Relaxed structures: In0.25Ga0.75As0.3125Sb0.6875/AlAs0.5Sb0.5 on InAs(001)

Each layer is strained to the substrate's lattice, and an alloy is one quasirandom cell.

A superlattice of the two layers (Al24As20Ga17In7Sb28), relaxed in r2SCAN:
96
Lattice="8.6069 0 0 0 8.6069 0 0 0 35.3793" pbc="T T T"
Ga 0.029 4.288 0.54
In 8.538 0.022 0.65
Ga 4.289 4.196 0.626
Ga 4.376 0.093 0.718
As 6.379 0.031 2.131
Sb 6.486 4.28 2.069
Sb 2.137 4.265 2.176
Sb 2.223 0.034 2.263
Ga 2.161 6.435 3.697
In 6.458 6.547 3.699
In 6.47 2.066 3.765
Ga 2.147 2.169 3.808
Sb 0.118 6.485 5.347
Sb 4.2 6.479 5.318
Sb 0.094 2.117 5.44
Sb 4.222 2.132 5.415
Ga 4.273 4.35 6.827
Ga 0.052 4.329 6.881
Ga 4.169 8.56 6.941
Ga 0.167 8.574 6.987
Sb 6.433 4.403 8.309
Sb 6.452 8.498 8.33
Sb 2.198 4.313 8.428
As 2.19 8.58 8.46
Ga 2.262 2.052 9.849
In 6.335 2.155 9.921
Ga 2.179 6.535 9.91
Ga 6.431 6.442 9.968
As 0.024 6.411 11.243
Sb 0.116 2.209 11.342
As 4.276 6.481 11.322
As 4.174 2.115 11.42
Ga 4.221 4.332 12.669
Ga 0.082 4.438 12.729
Ga 4.29 8.568 12.768
In 8.574 8.491 12.861
Sb 6.438 4.332 14.094
As 6.31 8.581 14.17
Sb 2.171 4.36 14.368
Sb 2.25 8.564 14.471
In 6.41 2.069 15.726
In 6.393 6.54 15.796
Ga 2.175 2.181 15.901
Ga 2.192 6.434 16.011
Sb 0.025 2.124 17.411
Sb 4.263 2.15 17.508
Sb 0.015 6.484 17.487
Sb 4.274 6.465 17.591
Al 0.007 0.033 19.046
Al 8.498 4.274 18.953
Al 4.282 0.024 19.108
Al 4.409 4.287 19.06
As 2.119 0.031 20.427
As 6.473 0.027 20.383
Sb 2.116 4.288 20.444
As 6.488 4.28 20.421
Al 6.54 6.472 21.689
Al 6.473 2.135 21.765
Al 2.038 6.583 21.814
Al 2.13 2.04 21.883
As 4.34 2.106 23.129
As 8.565 2.118 23.151
Sb 4.329 6.484 23.188
As 8.553 6.499 23.151
Al 8.587 4.302 24.42
Al 8.494 0.014 24.524
Al 4.31 4.16 24.53
Al 4.426 0.128 24.635
Sb 2.119 0.04 26.01
As 6.5 0.052 26.006
Sb 2.108 4.259 26.016
Sb 6.487 4.274 26.032
Al 6.466 6.594 27.389
Al 6.574 2.034 27.509
Al 2.147 6.46 27.506
Al 2.012 2.14 27.625
Sb 4.334 2.107 28.979
As 8.555 2.105 29.015
Sb 4.348 6.507 28.99
Sb 8.567 6.485 29.006
Al 8.483 4.182 30.388
Al 8.591 0.107 30.504
Al 4.449 4.298 30.451
Al 4.314 0.012 30.606
Sb 2.15 4.277 31.808
As 2.114 0.043 31.866
As 6.491 0.029 31.899
As 6.481 4.267 31.864
Al 6.455 2.157 33.248
Al 6.558 6.441 33.151
Al 2.04 6.555 33.2
Al 2.165 2.07 33.306
As 8.601 2.22 34.535
As 4.323 2.116 34.622
As 8.594 6.394 34.558
Sb 4.309 6.478 34.611
